Relaxed structures from a DFT study of an O vacancy in amorphous InGaZnO4 of low density (5.53 g/cm³)

They can include metastable forms and reference structures, such as a clean host or a free molecule. Learned potentials proposed many of the starting structures, and made any amorphous part.

A periodic cell (Ga24In24O95Zn24, charge +2), relaxed in r2SCAN:
167
Lattice="13.2654 0 0 0 13.2654 0 0 0 13.2654" pbc="T T T"
In 7.63 1.746 0.126
O 2.965 5.681 0.121
Ga 2.914 1.942 0.306
O 11.424 3.079 0.266
O 6.703 8.612 0.692
Zn 10.36 9.452 0.726
Zn 13.233 2.135 0.794
O 5.586 4.297 0.976
O 8.667 10.667 1.017
O 6.304 0.389 1.109
O 3.534 8.714 1.074
O 1.963 0.623 1.234
In 5.122 9.979 1.164
O 4.162 11.969 1.167
Ga 2.308 12.074 1.249
O 8.059 5.74 1.284
In 9.961 12.379 1.277
Zn 10.028 6.004 1.466
Zn 3.75 4.785 1.648
O 12.059 12.585 1.667
O 3.277 2.937 1.796
Ga 7.594 7.457 1.783
O 8.145 2.755 1.904
Zn 10.222 3.004 1.923
Ga 7.148 4.297 1.923
O 9.427 7.879 1.892
O 11.347 9.724 2.385
Ga 5.347 12.936 2.507
O 10.162 1.212 2.616
O 0.155 2.128 2.747
O 10.706 4.689 2.71
Zn 3.198 7.854 2.738
O 1.402 11.491 2.714
Zn 7.938 10.646 2.841
Zn 12.689 11.017 2.824
O 4.167 6.173 2.884
O 5.95 10.981 2.956
In 2.305 1.678 3.124
O 9.036 12.198 3.255
In 12.03 0.683 3.363
O 6.768 7.448 3.432
Ga 10.252 8.663 3.381
O 3.811 0.223 3.533
O 6.724 4.571 3.745
In 8.359 0.899 3.785
Ga 5.611 6.106 3.949
O 3.564 9.614 3.928
O 6.343 0.363 4.038
O 1.865 7.248 4.014
O 11.327 7.292 4.047
O 8.836 9.488 4.197
Ga 2.008 10.568 4.157
Ga 11.005 5.461 4.317
O 0.28 9.791 4.376
O 12.027 12.19 4.429
In 13.241 7.799 4.494
Zn 0.019 3.146 4.622
Ga 5.124 10.407 4.583
O 1.92 2.853 4.753
O 8.922 2.645 4.943
Zn 10.044 11.648 4.885
Ga 8.053 4.251 4.985
Zn 7.538 8.313 5.012
Ga 4.784 0.256 5.123
O 9.362 5.6 5.126
O 11.896 1.872 5.159
O 12.557 4.896 5.187
O 4.886 6.236 5.626
O 9.313 0.089 5.749
In 2.981 6.98 5.735
O 5.971 9.271 5.671
O 1.829 11.41 5.776
O 4.694 11.785 5.77
Ga 10.286 1.723 5.932
In 12.909 11.138 5.975
O 10.898 10.404 6.075
O 4.303 1.62 6.233
In 2.906 3.356 6.492
O 0.045 7.358 6.532
O 2.04 5.286 6.598
O 7.427 4.612 6.675
Ga 0.21 5.543 6.69
O 7.547 7.311 6.707
Ga 8.998 6.196 6.9
O 2.802 8.531 7.134
Zn 5.878 5.732 7.222
In 3.295 10.802 7.164
O 7.162 1.728 7.416
Zn 8.472 0.225 7.513
Ga 5.438 2.225 7.53
O 1.314 2.497 7.56
O 4.716 3.974 7.641
O 10.291 7.367 7.649
In 10.092 9.409 7.645
In 6.347 8.848 7.694
O 9.982 1.824 7.759
Zn 0.824 8.603 7.753
O 0.046 10.337 7.804
O 9.822 4.817 7.897
O 8.106 9.97 7.887
In 8.428 3.292 8.054
O 2.615 12.411 8.304
In 1.077 0.621 8.424
O 12.946 5.022 8.395
O 12.488 12.929 8.422
O 4.676 9.916 8.569
O 5.393 7.105 8.666
Ga 0.634 3.537 9.007
Zn 11.286 1.148 9.105
In 11.069 5.954 9.054
In 3.394 7.893 9.248
Ga 12.499 11.208 9.179
O 7.921 12.852 9.229
O 5.027 1.848 9.308
O 10.803 10.463 9.343
O 7.257 4.14 9.53
Zn 8.054 10.861 9.528
Zn 5.297 3.983 9.589
O 1.383 8.574 9.558
O 12.883 2.153 9.692
Zn 6.282 0.488 9.788
O 2.147 3.429 10.03
Ga 3.08 12.426 10.085
O 2.041 0.646 10.374
O 11.725 7.375 10.426
O 6.964 9.283 10.52
O 4.91 12.455 10.48
O 10.132 1.036 10.632
Zn 3.545 2.095 10.577
Zn 6.127 7.443 10.588
O 2.566 6.455 10.662
In 5.045 10.291 10.684
O 9.639 5.699 10.775
In 0.512 7.144 10.84
O 2.931 10.774 10.849
O 13.181 11.126 10.89
Ga 8.053 4.845 11.037
O 4.426 8.327 11.15
Zn 10.517 10.344 11.226
Ga 8.758 13.195 11.157
Zn 0.675 1.742 11.306
O 4.483 4.016 11.321
O 8.735 11.337 11.287
O 0.168 5.158 11.494
O 7.057 0.625 11.644
O 6.683 5.98 11.635
Ga 1.371 10.167 11.575
In 2.272 4.633 11.726
Ga 10.442 7.088 11.772
O 9.69 8.715 12.195
O 4.05 1.29 12.332
Zn 10.885 1.613 12.317
O 7.506 3.577 12.321
O 1.21 8.502 12.317
O 12.71 0.888 12.546
Ga 5.822 4.516 12.469
In 7.759 9.824 12.519
In 3.113 7.584 12.625
O 5.843 10.863 12.623
In 5.326 12.924 12.631
Zn 12.111 4.675 12.722
O 1.466 2.826 12.781
O 11.049 11.057 12.928
In 12.777 12.14 12.906
O 9.347 0.517 13.082
O 1.385 11.326 13.119
O 11.145 6.256 13.221

A periodic cell (Ga24In24O95Zn24, charge +2), relaxed in HSE06:
167
Lattice="13.2654 0 0 0 13.2654 0 0 0 13.2654" pbc="T T T"
In 7.624 1.749 0.122
O 2.966 5.688 0.108
Ga 2.91 1.936 0.31
O 11.437 3.079 0.269
O 6.713 8.647 0.709
Zn 10.365 9.46 0.719
Zn 13.233 2.139 0.798
O 5.59 4.301 0.96
O 8.678 10.68 1.014
O 6.287 0.405 1.096
O 3.557 8.702 1.059
In 5.116 9.989 1.159
O 4.158 11.966 1.176
O 1.972 0.624 1.254
O 8.042 5.759 1.273
Ga 2.308 12.079 1.27
In 9.957 12.384 1.277
Zn 10.013 6.011 1.461
Zn 3.756 4.788 1.631
O 12.04 12.587 1.677
O 3.272 2.939 1.791
Ga 7.59 7.47 1.783
O 8.152 2.781 1.861
Zn 10.216 3.003 1.92
Ga 7.148 4.308 1.906
O 9.421 7.882 1.891
O 11.37 9.701 2.373
Ga 5.352 12.943 2.499
O 10.155 1.22 2.649
O 10.693 4.697 2.707
Zn 3.213 7.845 2.729
O 1.409 11.474 2.726
O 0.153 2.1 2.758
Zn 7.949 10.648 2.842
Zn 12.689 11.015 2.827
O 4.171 6.162 2.884
O 5.952 10.986 2.947
In 2.313 1.693 3.123
O 9.05 12.197 3.257
In 12.019 0.673 3.373
O 6.764 7.443 3.428
Ga 10.265 8.655 3.365
O 3.829 0.253 3.524
O 6.74 4.58 3.734
In 8.373 0.876 3.82
Ga 5.611 6.101 3.944
O 3.574 9.619 3.916
O 6.356 0.363 4.03
O 1.876 7.257 4.022
O 11.345 7.286 4.034
O 8.855 9.476 4.184
Ga 2.009 10.545 4.163
Ga 11.012 5.46 4.309
O 0.28 9.772 4.378
O 12.045 12.185 4.441
In 13.252 7.785 4.48
Zn 0.016 3.128 4.619
Ga 5.124 10.416 4.57
O 1.92 2.83 4.763
Zn 10.057 11.654 4.899
O 8.913 2.639 4.952
Ga 8.059 4.253 4.979
Zn 7.537 8.319 4.999
Ga 4.795 0.265 5.11
O 9.378 5.588 5.134
O 11.889 1.859 5.164
O 12.557 4.886 5.18
O 4.878 6.247 5.613
In 2.971 6.961 5.743
O 5.996 9.309 5.665
O 9.313 0.094 5.758
O 1.833 11.356 5.792
O 4.685 11.795 5.751
Ga 10.282 1.73 5.937
In 12.909 11.105 5.97
O 10.895 10.413 6.102
O 4.318 1.622 6.224
In 2.902 3.338 6.493
O 0.071 7.343 6.507
O 2.036 5.262 6.582
O 7.425 4.613 6.66
Ga 0.21 5.532 6.682
O 7.546 7.312 6.696
Ga 9.002 6.212 6.891
O 2.83 8.511 7.135
Zn 5.876 5.74 7.203
In 3.316 10.814 7.168
O 7.161 1.747 7.42
Zn 8.461 0.251 7.525
Ga 5.437 2.231 7.527
O 1.332 2.477 7.578
O 4.706 3.968 7.633
O 10.29 7.38 7.65
Zn 0.843 8.61 7.725
In 6.337 8.854 7.675
In 10.092 9.416 7.664
O 9.975 1.841 7.76
O 0.037 10.333 7.803
O 9.803 4.84 7.907
O 8.106 9.934 7.918
In 8.423 3.311 8.038
O 2.611 12.406 8.306
In 1.079 0.613 8.436
O 12.933 5.005 8.378
O 12.505 12.93 8.457
O 4.691 9.944 8.559
O 5.391 7.128 8.656
Ga 0.63 3.53 9.002
In 11.062 5.963 9.046
Zn 11.284 1.156 9.116
In 3.389 7.871 9.246
Ga 12.509 11.201 9.188
O 7.909 12.851 9.233
O 5.021 1.845 9.3
O 10.819 10.453 9.349
O 7.262 4.128 9.525
O 1.385 8.515 9.526
Zn 8.023 10.864 9.538
Zn 5.304 3.964 9.59
O 12.876 2.164 9.698
Zn 6.269 0.483 9.802
O 2.125 3.431 10.047
Ga 3.077 12.424 10.083
O 2.041 0.643 10.366
O 11.732 7.345 10.428
O 4.899 12.446 10.489
O 10.129 1.024 10.642
Zn 3.541 2.098 10.585
Zn 6.122 7.458 10.584
O 6.946 9.305 10.553
O 2.575 6.452 10.672
In 5.027 10.289 10.688
O 9.623 5.711 10.766
In 0.52 7.146 10.843
O 2.919 10.78 10.855
O 13.184 11.119 10.902
Ga 8.045 4.846 11.027
O 4.409 8.331 11.134
Zn 10.506 10.35 11.231
Ga 8.752 13.196 11.159
Zn 0.675 1.742 11.306
O 4.478 3.998 11.319
O 8.731 11.343 11.291
O 0.185 5.186 11.532
O 6.664 5.969 11.608
Ga 1.372 10.189 11.613
O 7.056 0.62 11.653
In 2.264 4.637 11.728
Ga 10.433 7.091 11.762
O 9.688 8.719 12.19
O 4.033 1.268 12.337
Zn 10.888 1.602 12.327
O 7.498 3.572 12.303
O 1.224 8.507 12.304
O 12.714 0.879 12.55
Ga 5.82 4.507 12.455
In 7.754 9.847 12.528
In 3.113 7.582 12.616
O 5.827 10.871 12.624
In 5.322 12.925 12.633
Zn 12.115 4.697 12.747
O 1.469 2.821 12.786
O 11.049 11.075 12.928
In 12.768 12.144 12.917
O 9.339 0.523 13.099
O 1.369 11.336 13.146
O 11.124 6.264 13.213

A periodic cell (Ga24In24O95Zn24, charge +2), relaxed in r2SCAN:
167
Lattice="13.2654 0 0 0 13.2654 0 0 0 13.2654" pbc="T T T"
In 7.621 1.763 0.117
O 11.37 3.034 0.243
Ga 2.805 1.714 0.285
Zn 10.367 9.529 0.664
Zn 13.12 2.228 0.772
O 6.678 8.664 0.754
O 5.538 4.223 0.975
O 3.564 8.744 1.002
O 8.692 10.748 1.038
O 6.256 0.461 1.059
O 8.001 5.725 1.208
O 4.185 11.98 1.234
O 1.935 0.439 1.349
Zn 10.005 5.959 1.255
In 10.011 12.425 1.347
In 5.125 10.03 1.375
Ga 2.348 11.89 1.456
O 3.133 2.896 1.647
Zn 3.711 4.709 1.58
O 9.412 7.833 1.737
Ga 7.565 7.427 1.751
O 12.108 12.539 1.793
O 8.169 2.784 1.872
Zn 10.215 3.018 1.897
Ga 7.126 4.287 1.891
O 11.242 9.809 2.352
Ga 5.42 13.009 2.511
O 10.205 1.223 2.623
O 10.709 4.748 2.58
O 0.149 2.151 2.705
Zn 3.387 7.88 2.697
O 1.4 11.013 2.72
O 4.014 6.059 2.876
Zn 8.07 10.694 2.899
Zn 12.675 10.909 3.016
O 6.152 11.171 2.964
In 2.309 1.661 3.103
Ga 10.21 8.597 3.228
O 6.625 7.385 3.348
In 12.071 0.697 3.414
O 9.191 12.207 3.389
O 3.896 0.305 3.536
O 3.893 9.827 3.494
O 6.679 4.556 3.697
In 8.466 0.901 3.878
Ga 5.497 6.03 3.93
O 6.431 0.496 4.019
O 11.261 7.353 4.079
O 2.07 8.018 4.068
O 8.806 9.366 4.117
Ga 1.954 9.909 4.136
Ga 11.027 5.515 4.178
Zn 0.029 3.181 4.535
Ga 5.236 10.527 4.518
O 0.025 9.741 4.597
O 12.197 12.267 4.567
O 1.929 2.851 4.692
Ga 8.039 4.261 4.929
Zn 7.447 8.262 4.875
O 8.983 2.681 4.957
O 9.351 5.595 5.01
Zn 10.271 11.767 4.993
Ga 4.893 0.332 5.106
O 11.951 1.904 5.192
O 12.453 4.828 5.15
O 4.759 6.26 5.593
In 12.106 8.422 5.647
O 5.967 9.312 5.638
In 2.771 6.987 5.665
O 2.045 11.006 5.67
O 4.881 11.869 5.768
O 9.453 0.159 5.885
Ga 10.362 1.842 6.01
O 11.006 10.342 6.084
In 13.211 11.255 6.123
O 4.382 1.689 6.194
In 2.968 3.35 6.403
O 2.008 5.198 6.434
O 7.208 4.467 6.524
O 0.319 7.238 6.464
Ga 0.169 5.434 6.604
O 7.646 7.324 6.593
Ga 9.242 6.451 6.684
Zn 5.826 5.675 7.125
O 10.615 7.648 7.073
O 2.895 8.54 7.134
In 3.527 10.77 7.074
O 7.184 1.742 7.514
Ga 5.47 2.27 7.539
O 1.471 2.413 7.51
Zn 8.569 0.336 7.624
In 6.467 8.806 7.6
O 4.672 3.988 7.68
In 10.103 9.542 7.748
O 9.979 2.089 7.812
O 9.718 5.067 7.782
O 13.117 9.774 7.806
Zn 1.012 8.316 7.919
O 12.939 12.433 7.906
In 8.35 3.473 7.962
O 8.128 9.969 7.983
O 2.753 12.355 8.181
In 1.138 0.541 8.308
O 12.913 4.805 8.276
O 5.577 7.055 8.599
O 4.816 9.849 8.561
Ga 0.691 3.41 8.9
In 3.676 7.914 8.993
Ga 12.63 11.011 9.099
O 4.975 1.812 9.29
In 11.031 5.443 9.293
O 7.915 12.853 9.256
O 1.724 7.31 9.398
O 10.84 10.598 9.367
O 13.012 1.897 9.504
Zn 11.049 2.116 9.482
O 7.179 4.15 9.516
Zn 5.241 3.947 9.611
Zn 7.946 10.886 9.596
Zn 6.265 0.493 9.775
O 2.143 3.475 10.005
Ga 3.15 12.353 9.967
O 11.61 7.265 10.248
O 2.057 0.534 10.287
Zn 3.486 2.035 10.54
O 10.967 3.797 10.521
O 9.183 6.129 10.526
O 4.939 12.359 10.463
Zn 6.247 7.407 10.556
O 6.94 9.25 10.609
O 2.91 10.631 10.638
O 10.182 0.884 10.664
In 5.029 10.195 10.743
O 13.252 11.038 10.823
In 0.293 7.107 10.881
Ga 7.966 4.876 11.021
O 4.346 8.116 11.008
Zn 0.598 1.488 11.234
Zn 10.506 10.536 11.233
Ga 8.719 13.202 11.168
O 4.385 3.956 11.328
O 8.665 11.35 11.33
O 7.017 0.633 11.638
O 0.258 5.217 11.619
Ga 10.244 7.19 11.6
Ga 1.434 10.251 11.639
O 6.531 5.936 11.661
In 2.166 4.418 11.841
O 1.309 8.469 12.084
O 9.704 8.849 12.15
Zn 11.755 4.483 12.22
O 3.948 1.16 12.282
Zn 10.829 1.558 12.347
O 7.451 3.575 12.285
Ga 5.742 4.456 12.466
O 12.677 0.829 12.578
In 7.728 9.87 12.6
In 5.314 12.885 12.629
O 1.394 2.629 12.709
In 3.173 7.628 12.655
O 5.755 10.813 12.668
O 10.951 6.133 12.893
O 11.093 11.153 12.929
O 9.297 0.491 13.124
O 1.481 11.331 13.14
In 12.853 12.139 13.101
O 3.033 5.681 13.206

A periodic cell (Ga24In24O95Zn24, charge +2), relaxed in HSE06:
167
Lattice="13.2654 0 0 0 13.2654 0 0 0 13.2654" pbc="T T T"
In 7.614 1.762 0.114
Ga 2.805 1.708 0.29
O 11.38 3.03 0.253
Zn 10.378 9.54 0.656
Zn 13.125 2.226 0.774
O 6.698 8.701 0.769
O 5.537 4.243 0.966
O 3.593 8.723 0.993
O 8.706 10.762 1.032
O 6.237 0.472 1.052
O 7.993 5.75 1.191
O 4.176 11.968 1.237
Zn 10.004 5.972 1.261
O 1.948 0.437 1.361
In 5.121 10.034 1.367
In 9.998 12.435 1.353
Ga 2.341 11.886 1.458
O 3.128 2.897 1.644
Zn 3.708 4.717 1.569
Ga 7.57 7.444 1.75
O 9.413 7.84 1.741
O 8.172 2.814 1.823
O 12.079 12.546 1.798
Zn 10.208 3.02 1.901
Ga 7.129 4.307 1.869
O 11.265 9.789 2.342
Ga 5.422 13.008 2.506
O 10.696 4.757 2.59
O 10.188 1.229 2.654
O 0.149 2.12 2.712
Zn 3.38 7.873 2.694
O 1.404 11.005 2.726
O 4.015 6.054 2.881
Zn 8.07 10.697 2.892
Zn 12.678 10.902 3.024
O 6.143 11.172 2.956
In 2.318 1.667 3.098
Ga 10.221 8.599 3.222
O 6.632 7.382 3.343
In 12.054 0.693 3.422
O 9.194 12.206 3.392
O 3.911 0.325 3.527
O 3.892 9.819 3.494
O 6.7 4.569 3.682
In 8.472 0.876 3.918
Ga 5.506 6.029 3.918
O 6.441 0.485 4.018
O 11.254 7.36 4.097
O 2.079 8.012 4.08
O 8.812 9.364 4.098
Ga 1.954 9.899 4.141
Ga 11.038 5.521 4.18
Zn 0.028 3.165 4.524
Ga 5.229 10.529 4.508
O 0.025 9.733 4.611
O 12.207 12.267 4.569
O 1.931 2.826 4.696
Ga 8.047 4.267 4.923
Zn 7.45 8.271 4.868
O 8.966 2.674 4.963
O 9.376 5.576 5.036
Zn 10.282 11.772 5.001
Ga 4.898 0.335 5.096
O 12.467 4.824 5.135
O 11.937 1.9 5.189
O 4.768 6.269 5.577
O 5.984 9.339 5.636
In 2.788 6.977 5.66
In 12.102 8.423 5.66
O 2.046 10.985 5.679
O 4.862 11.871 5.753
O 9.451 0.167 5.892
Ga 10.354 1.853 6.011
O 11.003 10.339 6.089
In 13.218 11.247 6.119
O 4.391 1.689 6.185
In 2.961 3.337 6.398
O 2.014 5.192 6.404
O 7.22 4.487 6.517
O 0.295 7.224 6.468
Ga 0.177 5.425 6.591
O 7.654 7.341 6.59
Ga 9.243 6.46 6.692
Zn 5.815 5.674 7.114
O 10.6 7.671 7.069
O 2.908 8.518 7.128
In 3.528 10.777 7.073
O 7.182 1.768 7.508
Ga 5.465 2.267 7.535
O 1.497 2.393 7.523
Zn 8.56 0.366 7.635
In 6.457 8.808 7.585
O 4.665 3.98 7.668
In 10.084 9.552 7.737
O 9.97 2.115 7.807
O 9.705 5.094 7.817
O 13.132 9.771 7.787
Zn 1.022 8.303 7.897
O 12.964 12.419 7.896
In 8.344 3.495 7.952
O 8.117 9.947 8.004
O 2.756 12.341 8.191
In 1.145 0.526 8.31
O 12.92 4.784 8.256
O 5.568 7.076 8.591
O 4.803 9.851 8.558
Ga 0.686 3.389 8.892
In 3.675 7.928 8.991
Ga 12.635 10.992 9.08
O 4.975 1.812 9.284
In 11.043 5.426 9.303
O 7.909 12.86 9.259
O 1.728 7.34 9.411
O 10.848 10.577 9.351
O 13.017 1.871 9.485
Zn 11.052 2.109 9.483
O 7.181 4.143 9.511
Zn 5.246 3.93 9.608
Zn 7.928 10.895 9.598
Zn 6.257 0.49 9.792
O 2.112 3.468 10.025
Ga 3.153 12.349 9.973
O 2.063 0.53 10.277
O 11.62 7.234 10.259
Zn 3.483 2.035 10.544
O 11.043 3.794 10.52
O 4.939 12.352 10.467
O 9.197 6.093 10.562
Zn 6.228 7.422 10.556
O 6.921 9.268 10.632
O 10.159 0.907 10.675
O 2.916 10.651 10.683
In 5.019 10.197 10.755
O 13.255 11.014 10.799
In 0.301 7.115 10.884
Ga 7.941 4.877 11.022
O 4.328 8.127 11.005
Zn 0.601 1.48 11.227
Zn 10.508 10.525 11.222
Ga 8.716 13.202 11.172
O 4.373 3.937 11.322
O 8.672 11.353 11.325
O 6.5 5.928 11.636
Ga 10.249 7.181 11.607
Ga 1.422 10.257 11.649
O 7.018 0.624 11.65
O 0.283 5.256 11.665
In 2.155 4.41 11.848
O 1.311 8.473 12.085
O 9.704 8.843 12.143
Zn 11.77 4.497 12.24
O 3.937 1.139 12.288
O 7.423 3.568 12.273
Zn 10.832 1.551 12.36
Ga 5.722 4.451 12.457
O 12.683 0.818 12.574
In 3.162 7.632 12.65
In 7.733 9.891 12.603
In 5.312 12.884 12.632
O 1.4 2.622 12.711
O 5.755 10.825 12.67
O 10.96 6.144 12.906
O 11.099 11.156 12.917
O 9.291 0.497 13.139
In 12.836 12.144 13.124
O 3.046 5.685 13.175
O 1.446 11.328 13.156

A periodic cell (Ga24In24O95Zn24), relaxed in r2SCAN:
167
Lattice="13.2654 0 0 0 13.2654 0 0 0 13.2654" pbc="T T T"
In 7.646 1.758 0.084
O 2.97 5.648 0.067
O 11.391 3.039 0.225
Ga 2.835 1.701 0.284
Zn 13.141 2.224 0.741
Zn 10.422 9.514 0.674
O 5.618 4.21 0.82
O 6.733 8.662 0.801
O 3.658 8.64 1.032
O 8.74 10.738 1.044
O 6.307 0.439 1.084
O 1.941 0.406 1.321
O 8.003 5.732 1.257
Zn 10.007 5.963 1.26
O 4.19 11.961 1.252
In 10.05 12.419 1.312
In 5.137 10.006 1.399
Ga 2.336 11.836 1.387
Zn 3.806 4.652 1.527
O 3.233 2.828 1.671
O 8.177 2.785 1.844
Ga 7.594 7.433 1.82
O 9.441 7.829 1.775
O 12.142 12.545 1.768
Zn 10.231 3.054 1.871
Ga 7.117 4.28 1.89
O 11.248 9.822 2.383
Ga 5.416 13.011 2.525
O 10.223 1.257 2.585
O 10.72 4.765 2.603
O 0.162 2.164 2.677
Zn 3.377 7.787 2.692
O 1.433 11.035 2.749
O 4.039 5.971 2.899
Zn 8.073 10.727 2.887
Zn 12.705 10.926 3
O 6.153 11.186 2.991
In 2.307 1.623 3.081
Ga 10.202 8.626 3.269
In 12.071 0.724 3.38
O 6.621 7.368 3.396
O 9.193 12.254 3.352
O 3.899 9.845 3.527
O 3.921 0.333 3.583
O 6.683 4.513 3.729
In 8.473 0.962 3.815
O 6.453 0.524 4.016
Ga 5.514 5.989 3.951
O 11.236 7.377 4.139
O 2.114 7.994 4.1
O 8.741 9.361 4.092
Ga 1.992 9.898 4.147
Ga 10.975 5.537 4.211
Zn 0.007 3.204 4.51
O 0.044 9.759 4.593
Ga 5.221 10.582 4.551
O 12.211 12.313 4.551
O 1.897 2.813 4.669
O 8.955 2.723 4.927
Zn 7.402 8.287 4.925
O 9.285 5.624 5.025
Zn 10.246 11.866 4.978
Ga 4.947 0.424 5.143
O 11.896 1.958 5.146
Ga 7.983 4.266 5.068
O 12.45 4.864 5.141
O 4.795 6.207 5.619
In 2.841 6.981 5.707
In 12.105 8.476 5.69
O 5.923 9.351 5.686
O 2.073 10.919 5.748
O 4.885 11.944 5.795
O 9.417 0.233 5.872
Ga 10.317 1.926 6.008
O 10.907 10.382 5.975
In 13.22 11.314 6.087
O 4.54 1.866 6.182
In 2.957 3.323 6.351
O 2.012 5.187 6.405
O 0.326 7.274 6.522
Ga 0.18 5.468 6.586
O 7.614 7.321 6.631
O 7.188 4.431 6.704
Ga 9.248 6.493 6.708
O 10.583 7.729 7.067
In 3.589 10.77 7.138
Zn 5.829 5.719 7.205
O 2.971 8.447 7.209
O 1.48 2.375 7.485
O 12.916 9.81 7.637
Zn 8.578 0.483 7.658
Ga 5.429 2.41 7.737
O 9.829 5.09 7.712
In 6.406 8.8 7.655
In 10.073 9.638 7.694
O 7.156 1.862 7.822
O 9.953 2.143 7.811
O 4.512 4.077 7.808
Zn 1.058 8.554 7.785
O 13 12.435 7.911
O 8.086 9.97 7.978
In 8.342 3.603 8.35
O 12.98 4.829 8.267
O 2.765 12.298 8.273
In 1.21 0.52 8.376
O 5.511 7.085 8.628
O 4.817 9.877 8.627
Ga 0.684 3.381 8.868
Ga 12.636 10.985 9.07
O 4.79 1.515 9.193
In 3.531 7.884 9.217
O 7.979 12.843 9.247
In 11.078 5.488 9.284
O 10.83 10.631 9.35
O 13.034 1.881 9.507
Zn 11.057 2.134 9.46
Zn 3.749 4.651 9.496
O 1.508 8.59 9.63
Zn 7.966 10.876 9.606
Zn 6.296 0.476 9.716
O 2.155 3.427 9.967
Ga 3.226 12.379 10.055
O 2.718 6.16 10.213
O 2.1 0.544 10.346
O 11.752 7.241 10.27
O 11.037 3.808 10.485
O 9.255 6.164 10.496
O 5.034 12.333 10.502
O 10.219 0.881 10.647
Zn 3.643 2.038 10.616
Zn 6.29 7.397 10.553
O 7.01 9.233 10.632
Ga 8.101 4.7 10.716
In 0.548 7.076 10.731
In 5.086 10.198 10.799
O 0.007 11.017 10.79
O 3.012 10.731 10.859
O 4.479 8.187 11.138
Ga 8.746 13.197 11.131
Zn 0.643 1.504 11.244
Zn 10.533 10.521 11.225
O 4.309 3.864 11.315
O 6.571 5.702 11.26
O 8.694 11.345 11.338
Ga 1.44 10.072 11.513
O 7.046 0.621 11.617
O 0.239 5.213 11.55
Ga 10.35 7.183 11.579
In 2.149 4.49 11.843
O 7.518 3.483 12.123
Zn 11.783 4.503 12.194
O 1.315 8.374 12.246
O 9.781 8.837 12.163
O 4.002 1.104 12.331
Zn 10.858 1.558 12.329
Ga 5.82 4.33 12.26
O 12.703 0.816 12.565
In 3.203 7.544 12.649
In 7.785 9.842 12.618
In 5.385 12.852 12.645
O 1.434 2.642 12.718
O 5.839 10.801 12.733
O 10.949 6.11 12.913
O 11.118 11.153 12.924
In 12.903 12.106 13.038
O 9.328 0.492 13.108
O 1.458 11.198 13.124
